Relaxed crystal structures

Ag2InGaO4 (R-3m), relaxed in r2SCAN:
{"group": "R-3m", "cell": {"a": 3.128, "c": 37.742}, "sites": [["In", "3a", 0, 0, 0], ["Ga", "3b", 0, 0, 0.5], ["Ag", "6c", 0, 0, 0.2475], ["O", "6c", 0, 0, 0.1919], ["O", "6c", 0, 0, 0.3028]]}
